Relaxed structures from a DFT study of C on As's site at the perfect screw dislocation in GaAs (F-43m)

They can include metastable forms and reference structures, such as a clean host or a free molecule. Learned potentials proposed many of the starting structures, and made any amorphous part.

The defect in the dipole's cell (As287CGa288, net moment 1 μB), relaxed in r2SCAN:
576
Lattice="21.2493 -19.6576 2.0034 20.655 19.6576 -2.0062 0 0 16.0337" pbc="T T T"
Ga 30.11 10.23 -0.981
As 27.78 9.46 -0.759
Ga 13.837 6.897 -0.67
As 13.84 9.351 -0.739
As 25.464 6.189 -0.567
Ga 16.154 10.184 -0.593
Ga 23.124 10.261 -0.568
As 16.15 12.638 -0.556
Ga 25.431 13.554 -0.596
As 18.511 6.126 -0.5
Ga 20.82 6.968 -0.486
As 20.81 9.422 -0.527
As 23.114 12.718 -0.507
Ga 18.459 13.478 -0.471
Ga 18.541 3.674 -0.355
As 18.433 15.93 -0.324
Ga 20.732 16.782 -0.296
Ga 16.432 0.384 -0.039
Ga 40.717 0.398 0.028
As 20.653 19.231 -0.03
Ga 5.786 0.483 0.112
As 25.726 -3.645 0.396
Ga 14.125 -2.953 0.384
As 5.686 2.924 0.385
Ga 35.924 3.553 0.412
Ga 28.053 -2.824 0.484
As 33.607 2.629 0.538
Ga 8.002 3.7 0.621
As 11.855 -3.882 0.693
As 8.008 6.167 0.735
As 30.403 -6.923 0.84
Ga 11.813 -6.298 0.769
Ga 31.295 6.936 0.885
As 10.332 9.414 0.985
As 31.291 9.397 0.97
As 9.462 -6.972 1.114
Ga 10.328 6.951 1.064
Ga 32.691 -6.063 1.172
As 32.661 -3.559 1.23
Ga 28.942 3.73 1.226
As 28.962 6.176 1.174
Ga 12.657 10.209 1.203
As 12.727 2.787 1.334
Ga 26.619 10.273 1.288
As 15.015 6.097 1.38
Ga 24.301 6.998 1.449
As 17.322 9.383 1.429
As 24.297 9.453 1.42
As 26.618 12.735 1.361
Ga 14.968 13.468 1.425
Ga 7.04 -2.769 1.527
Ga 15.03 3.639 1.526
As 21.991 6.157 1.527
Ga 17.331 6.927 1.479
Ga 19.634 10.22 1.477
As 19.622 12.674 1.528
Ga 21.932 13.515 1.522
As 4.74 -3.643 1.584
Ga 35.003 -2.89 1.585
As 26.646 2.915 1.565
As 10.713 -0.567 1.662
As 19.714 2.851 1.686
Ga 22.015 3.703 1.668
As 21.895 15.967 1.68
As 34.768 -0.452 1.801
Ga 12.947 0.372 1.922
Ga 26.685 0.476 1.908
As 17.51 -0.451 2.031
As 24.409 -0.397 1.973
Ga 2.276 0.436 2.005
Ga 19.804 0.404 1.981
Ga 37.13 0.364 1.974
As 6.955 -0.333 2.096
As 19.999 -16.81 2.29
Ga 22.303 -15.956 2.306
As 22.21 -3.689 2.294
Ga 17.573 -2.903 2.28
Ga 24.518 -2.841 2.335
As 22.28 -13.501 2.443
As 19.925 -6.991 2.443
Ga 22.237 -6.146 2.449
As 15.272 -3.753 2.405
As 37.139 2.804 2.371
Ga 4.53 3.73 2.407
Ga 17.607 -12.764 2.486
Ga 24.592 -12.663 2.518
As 17.613 -10.299 2.539
As 24.592 -10.205 2.55
Ga 19.929 -9.451 2.491
Ga 15.28 -6.208 2.538
As 15.287 -13.622 2.578
As 26.911 -6.906 2.615
As 29.268 -3.632 2.635
Ga 10.613 -2.915 2.612
Ga 26.905 -9.361 2.684
As 9.175 3.015 2.724
Ga 32.496 3.591 2.673
Ga 12.966 -9.485 2.752
As 12.969 -7.034 2.769
Ga 29.241 -6.099 2.799
As 32.471 6.067 2.814
Ga 30.115 10.235 3.027
Ga 9.074 0.609 3.069
As 11.52 6.116 3.138
As 33.9 -6.99 3.18
Ga 8.29 -6.104 3.184
As 30.133 2.98 3.201
Ga 11.523 3.647 3.232
Ga 27.8 6.963 3.244
Ga 31.567 -2.898 3.342
Ga 29.938 0.587 3.316
Ga 13.836 6.935 3.336
As 13.822 9.4 3.264
As 27.794 9.429 3.25
As 8.315 -3.632 3.36
As 25.473 6.181 3.443
Ga 16.146 10.201 3.412
Ga 23.12 10.253 3.439
As 16.134 12.657 3.445
Ga 25.427 13.545 3.404
As 18.503 6.114 3.506
Ga 20.814 6.959 3.521
As 20.807 9.414 3.479
As 23.112 12.708 3.497
Ga 18.446 13.49 3.536
As 36.204 -3.737 3.561
Ga 3.541 -2.836 3.647
As 16.218 2.814 3.59
Ga 25.488 3.732 3.579
Ga 38.506 -2.899 3.692
As 23.19 2.883 3.689
Ga 18.53 3.659 3.653
As 18.414 15.946 3.684
Ga 20.717 16.792 3.716
As 38.412 -0.448 3.921
As 3.382 -0.397 3.991
As 20.99 -0.423 3.999
As 27.818 -0.383 3.963
Ga 16.268 0.374 3.973
Ga 23.279 0.434 3.965
Ga 33.87 0.351 4.019
Ga 40.715 0.399 3.989
As 20.615 19.241 3.985
As 13.94 -0.482 4.072
Ga 5.65 0.438 4.077
As 23.476 -16.773 4.286
Ga 18.802 -16.008 4.318
As 18.744 -3.727 4.296
Ga 21.046 -2.874 4.269
Ga 18.763 -6.183 4.441
As 25.689 -3.653 4.411
Ga 14.079 -2.927 4.39
As 31.661 -0.614 4.402
As 5.707 2.907 4.395
Ga 35.967 3.621 4.443
As 18.789 -13.551 4.468
As 25.759 -13.474 4.529
Ga 21.104 -12.704 4.454
As 21.099 -10.247 4.498
Ga 23.415 -9.406 4.537
As 16.453 -7.027 4.526
As 23.407 -6.949 4.481
Ga 28.003 -2.826 4.499
Ga 14.137 -12.782 4.628
Ga 16.454 -9.484 4.559
Ga 25.722 -6.112 4.575
As 33.662 2.768 4.613
Ga 28.073 -12.653 4.702
As 14.142 -10.325 4.704
As 28.075 -10.201 4.711
As 11.746 -3.666 4.678
Ga 7.995 3.834 4.682
Ga 11.76 -6.153 4.769
As 7.986 6.256 4.76
Ga 30.4 -9.418 4.943
As 30.413 -6.965 4.864
Ga 31.292 6.918 4.889
As 10.337 9.418 5.001
As 31.29 9.384 4.972
As 9.452 -6.957 5.129
Ga 10.331 6.96 5.074
Ga 32.766 -6.284 5.204
As 28.972 6.135 5.222
As 32.796 -3.872 5.285
Ga 12.662 10.195 5.259
Ga 26.611 10.27 5.281
As 12.72 2.738 5.371
Ga 28.962 3.665 5.353
As 15.007 6.084 5.38
As 17.319 9.379 5.428
As 24.294 9.446 5.425
As 26.604 12.726 5.364
Ga 7.059 -2.812 5.5
Ga 15.027 3.617 5.539
As 21.989 6.154 5.532
Ga 17.325 6.921 5.484
Ga 24.3 6.991 5.457
Ga 19.634 10.22 5.481
As 19.624 12.678 5.527
Ga 14.976 13.452 5.455
Ga 21.937 13.521 5.524
As 4.745 -3.659 5.582
Ga 35.067 -2.946 5.591
As 26.642 2.91 5.599
Ga 9.038 0.556 5.676
As 19.713 2.85 5.688
Ga 22.015 3.7 5.672
As 21.907 15.977 5.677
As 35.117 -0.496 5.923
Ga 19.796 0.401 5.948
As 17.51 -0.46 5.973
As 6.83 -0.391 6.027
As 24.423 -0.391 6.021
Ga 2.261 0.437 6.045
Ga 37.362 0.369 6.01
Ga 26.713 0.477 5.957
Ga 12.854 0.331 6.135
As 19.992 -16.811 6.286
Ga 22.297 -15.964 6.305
As 22.209 -3.687 6.313
Ga 17.564 -2.909 6.271
As 22.28 -13.508 6.448
As 15.265 -3.762 6.384
Ga 24.513 -2.835 6.363
As 37.186 2.808 6.376
Ga 4.525 3.728 6.387
Ga 17.622 -12.74 6.498
Ga 24.592 -12.666 6.526
Ga 19.933 -9.442 6.504
As 19.925 -6.985 6.458
Ga 15.278 -6.217 6.531
Ga 22.237 -6.143 6.464
As 15.309 -13.577 6.602
As 17.619 -10.282 6.553
As 24.586 -10.211 6.557
As 26.9 -6.931 6.618
As 29.236 -3.658 6.631
Ga 12.962 -9.491 6.724
Ga 26.905 -9.388 6.687
As 12.961 -7.034 6.715
As 9.169 2.87 6.656
Ga 29.222 -6.115 6.797
Ga 10.611 -3.017 6.824
Ga 32.431 3.623 6.765
As 32.463 6.091 6.838
Ga 30.111 10.226 7.032
As 10.698 -0.59 7.083
As 31.696 -0.618 7.056
As 11.506 6.105 7.143
Ga 8.27 -6.114 7.201
Ga 31.586 -3.033 7.211
Ga 11.478 3.643 7.208
Ga 27.778 7.006 7.236
As 27.781 9.454 7.249
As 33.907 -7.011 7.281
As 30.137 2.81 7.328
Ga 13.836 6.898 7.346
As 13.838 9.353 7.28
As 8.273 -3.655 7.398
Ga 16.155 10.18 7.422
Ga 23.124 10.261 7.444
Ga 25.431 13.553 7.413
As 18.51 6.125 7.513
As 25.467 6.18 7.452
Ga 20.821 6.965 7.528
As 20.809 9.421 7.485
As 16.153 12.633 7.456
As 23.113 12.718 7.505
Ga 18.46 13.478 7.545
As 36.206 -3.753 7.607
Ga 3.556 -2.825 7.646
As 16.242 2.82 7.604
Ga 25.48 3.728 7.609
Ga 38.505 -2.905 7.722
As 23.176 2.886 7.7
Ga 18.542 3.673 7.659
As 18.438 15.932 7.691
Ga 20.736 16.785 7.72
Ga 33.826 0.313 7.901
As 38.435 -0.458 8.019
As 3.474 -0.382 8.001
As 20.929 -0.421 8.006
As 27.823 -0.387 8.027
Ga 16.436 0.383 7.973
Ga 23.218 0.437 7.969
Ga 40.718 0.4 8.04
As 20.648 19.234 7.989
As 14.193 -0.503 8.058
Ga 5.78 0.483 8.128
As 23.466 -16.769 8.295
Ga 18.828 -15.992 8.33
As 18.721 -3.721 8.303
Ga 21.023 -2.871 8.275
As 25.704 -3.659 8.421
Ga 14.125 -2.954 8.399
As 5.684 2.923 8.402
Ga 35.984 3.61 8.437
As 18.805 -13.539 8.475
As 25.761 -13.473 8.54
Ga 21.115 -12.698 8.461
As 21.106 -10.243 8.506
Ga 23.419 -9.404 8.547
As 16.439 -7.016 8.537
As 23.411 -6.949 8.491
Ga 18.751 -6.177 8.45
Ga 28.019 -2.813 8.528
Ga 30.05 0.507 8.455
Ga 14.131 -12.753 8.645
Ga 16.446 -9.474 8.571
Ga 25.726 -6.113 8.582
As 33.683 2.734 8.604
Ga 8 3.698 8.639
Ga 28.068 -12.631 8.746
As 14.125 -10.289 8.714
As 28.075 -10.181 8.737
As 11.856 -3.884 8.707
Ga 11.813 -6.3 8.784
As 8.007 6.164 8.754
As 30.406 -6.942 8.872
Ga 31.291 6.951 8.904
Ga 30.408 -9.407 8.957
As 10.335 9.406 9.009
As 31.294 9.409 8.988
As 9.462 -6.975 9.127
Ga 10.327 6.944 9.085
Ga 32.715 -6.145 9.246
As 28.948 6.238 9.217
Ga 12.664 10.184 9.242
Ga 28.96 3.811 9.277
Ga 26.616 10.28 9.294
As 32.691 -3.666 9.366
As 12.727 2.786 9.351
As 15.016 6.095 9.396
As 17.323 9.38 9.445
As 24.296 9.455 9.433
As 26.617 12.741 9.371
Ga 14.986 13.441 9.45
Ga 7.039 -2.769 9.541
Ga 15.031 3.637 9.541
As 21.99 6.158 9.542
Ga 17.332 6.925 9.495
Ga 24.301 7 9.463
Ga 19.636 10.219 9.492
As 19.625 12.673 9.543
Ga 21.934 13.515 9.536
As 4.739 -3.643 9.595
Ga 35.027 -2.938 9.612
As 26.666 2.908 9.599
As 10.714 -0.568 9.676
As 19.711 2.852 9.703
Ga 22.012 3.703 9.686
As 21.897 15.968 9.696
Ga 12.949 0.371 9.937
As 17.506 -0.45 10.05
As 34.899 -0.493 9.952
As 24.351 -0.395 10.018
Ga 2.273 0.438 10.022
Ga 19.799 0.406 10.002
Ga 26.618 0.446 9.951
Ga 37.217 0.37 10.04
As 6.954 -0.333 10.11
As 20.004 -16.806 10.301
Ga 22.306 -15.953 10.321
As 22.196 -3.691 10.312
Ga 17.573 -2.902 10.297
As 15.272 -3.751 10.422
Ga 24.497 -2.837 10.354
As 37.177 2.815 10.39
Ga 4.53 3.732 10.424
As 22.283 -13.498 10.459
Ga 17.628 -12.742 10.503
Ga 24.594 -12.66 10.535
Ga 19.934 -9.443 10.509
As 19.923 -6.987 10.461
Ga 22.233 -6.144 10.468
As 15.314 -13.583 10.599
As 17.621 -10.284 10.557
As 24.595 -10.201 10.567
As 26.916 -6.897 10.631
Ga 15.281 -6.205 10.555
Ga 10.614 -2.915 10.627
Ga 26.908 -9.354 10.701
As 29.278 -3.604 10.663
As 9.174 3.014 10.74
Ga 32.491 3.642 10.731
Ga 12.968 -9.477 10.769
As 12.971 -7.028 10.786
Ga 29.247 -6.078 10.814
As 32.483 6.106 10.835
Ga 30.114 10.251 11.042
Ga 9.074 0.608 11.083
Ga 30.063 0.588 11.076
As 33.917 -7.021 11.245
Ga 8.291 -6.101 11.196
As 30.138 3.018 11.245
Ga 11.523 3.643 11.25
As 11.522 6.111 11.158
Ga 27.778 7.019 11.264
As 13.831 9.383 11.294
As 27.784 9.471 11.271
As 8.316 -3.63 11.374
Ga 13.84 6.922 11.359
Ga 16.152 10.191 11.434
Ga 25.428 13.545 11.42
Ga 31.578 -2.875 11.451
As 18.503 6.115 11.523
As 25.468 6.192 11.461
Ga 20.814 6.96 11.536
As 20.808 9.415 11.495
Ga 23.121 10.255 11.454
As 16.145 12.645 11.472
As 23.113 12.71 11.513
As 36.232 -3.768 11.582
As 16.217 2.814 11.607
Ga 25.487 3.737 11.581
Ga 18.455 13.483 11.556
Ga 38.523 -2.907 11.717
Ga 3.543 -2.836 11.662
As 23.187 2.891 11.71
Ga 18.528 3.66 11.67
As 18.424 15.937 11.708
Ga 20.724 16.79 11.736
As 27.904 -0.332 11.945
As 38.44 -0.457 11.986
As 3.382 -0.396 12.007
As 20.975 -0.419 12.03
Ga 16.267 0.375 11.991
Ga 23.256 0.445 12.004
Ga 40.734 0.4 12.027
As 20.63 19.238 12.015
As 13.939 -0.48 12.09
Ga 33.899 0.349 12.091
Ga 5.65 0.439 12.092
As 23.476 -16.77 12.303
Ga 18.83 -15.998 12.338
As 18.742 -3.723 12.316
Ga 21.043 -2.87 12.29
As 25.69 -3.636 12.416
Ga 14.081 -2.925 12.408
As 5.707 2.908 12.412
As 18.804 -13.541 12.486
As 25.76 -13.471 12.546
Ga 21.115 -12.696 12.473
As 21.107 -10.239 12.515
As 16.456 -7.019 12.545
As 23.414 -6.939 12.497
Ga 18.765 -6.177 12.46
Ga 27.991 -2.769 12.503
Ga 36.002 3.637 12.452
Ga 14.152 -12.759 12.647
Ga 16.461 -9.473 12.578
Ga 23.422 -9.396 12.554
Ga 25.729 -6.093 12.589
As 31.694 -0.556 12.605
As 33.706 2.784 12.62
Ga 28.073 -12.649 12.72
As 14.149 -10.308 12.722
As 28.077 -10.195 12.727
As 11.746 -3.661 12.695
Ga 7.995 3.835 12.698
Ga 11.762 -6.146 12.786
As 7.986 6.258 12.776
As 30.415 -6.957 12.876
Ga 31.292 6.951 12.898
Ga 30.402 -9.413 12.96
As 10.338 9.42 13.016
As 31.292 9.408 12.989
As 9.453 -6.944 13.145
Ga 10.332 6.961 13.091
Ga 32.756 -6.27 13.245
As 28.962 6.201 13.231
Ga 28.948 3.756 13.289
Ga 12.662 10.195 13.279
Ga 26.607 10.283 13.308
As 32.797 -3.852 13.356
As 12.721 2.737 13.39
As 15.011 6.078 13.402
As 24.292 9.452 13.444
As 26.603 12.736 13.387
Ga 7.061 -2.811 13.516
Ga 17.327 6.919 13.504
Ga 24.295 6.998 13.471
As 17.323 9.377 13.451
Ga 19.637 10.218 13.5
As 19.629 12.674 13.548
Ga 14.98 13.455 13.474
Ga 21.941 13.519 13.543
As 4.747 -3.658 13.598
Ga 35.08 -2.978 13.593
As 26.653 2.93 13.602
Ga 15.028 3.613 13.559
As 21.985 6.16 13.55
Ga 9.039 0.556 13.691
As 19.709 2.853 13.707
Ga 22.009 3.707 13.687
As 21.911 15.974 13.698
Ga 26.76 0.49 13.93
As 17.505 -0.457 13.996
As 35.117 -0.543 13.956
As 6.831 -0.39 14.042
As 24.459 -0.377 14.034
Ga 19.788 0.404 13.975
Ga 2.271 0.437 14.068
Ga 37.351 0.372 14.06
Ga 12.853 0.331 14.153
As 20.004 -16.808 14.311
Ga 22.307 -15.958 14.327
As 22.218 -3.677 14.33
Ga 17.565 -2.906 14.292
As 15.266 -3.758 14.403
Ga 24.525 -2.824 14.372
As 37.184 2.806 14.398
Ga 4.528 3.731 14.406
As 22.288 -13.501 14.467
Ga 17.635 -12.731 14.514
Ga 24.6 -12.655 14.545
Ga 19.941 -9.434 14.52
As 19.933 -6.978 14.475
Ga 22.245 -6.134 14.479
As 15.323 -13.564 14.617
As 17.628 -10.274 14.57
As 24.598 -10.197 14.574
As 26.925 -6.898 14.628
Ga 15.281 -6.212 14.55
As 29.277 -3.583 14.599
Ga 12.966 -9.479 14.742
Ga 26.918 -9.363 14.702
As 12.963 -7.025 14.733
C 31.709 -0.64 14.736
As 9.169 2.871 14.672
Ga 32.492 3.663 14.728
Ga 29.251 -6.057 14.8
Ga 10.611 -3.015 14.842
As 32.469 6.117 14.84
Ga 31.579 -2.648 15.106
As 10.697 -0.589 15.102
Ga 8.27 -6.109 15.221
As 30.168 2.873 15.213
Ga 11.478 3.644 15.224
As 11.506 6.107 15.159
As 33.91 -7.01 15.299
Ga 30.167 0.431 15.348
Ga 27.775 7.014 15.26
As 8.273 -3.652 15.417
As 36.203 -3.755 15.631
As 16.242 2.82 15.624
Ga 25.471 3.739 15.595
Ga 38.501 -2.914 15.738
Ga 3.56 -2.828 15.665
Ga 33.465 0.152 15.669
As 23.174 2.889 15.711
As 38.435 -0.467 16.045
As 3.483 -0.383 16.021
As 20.945 -0.418 16.021
As 27.959 -0.377 16.017
Ga 23.24 0.44 15.978
As 14.19 -0.502 16.078
As 23.471 -16.768 16.316
As 18.728 -3.718 16.321
Ga 21.031 -2.867 16.293
Ga 18.83 -15.994 16.352
As 18.805 -13.541 16.494
Ga 21.116 -12.697 16.48
As 21.11 -10.24 16.523
As 23.422 -6.941 16.505
Ga 18.755 -6.175 16.467
As 25.764 -13.469 16.557
Ga 16.45 -9.471 16.588
Ga 23.424 -9.398 16.563
As 16.443 -7.013 16.555
Ga 25.74 -6.104 16.594
Ga 14.141 -12.745 16.659
As 14.129 -10.283 16.73
Ga 28.071 -12.624 16.761
As 28.079 -10.172 16.751
Ga 30.41 -9.392 16.966
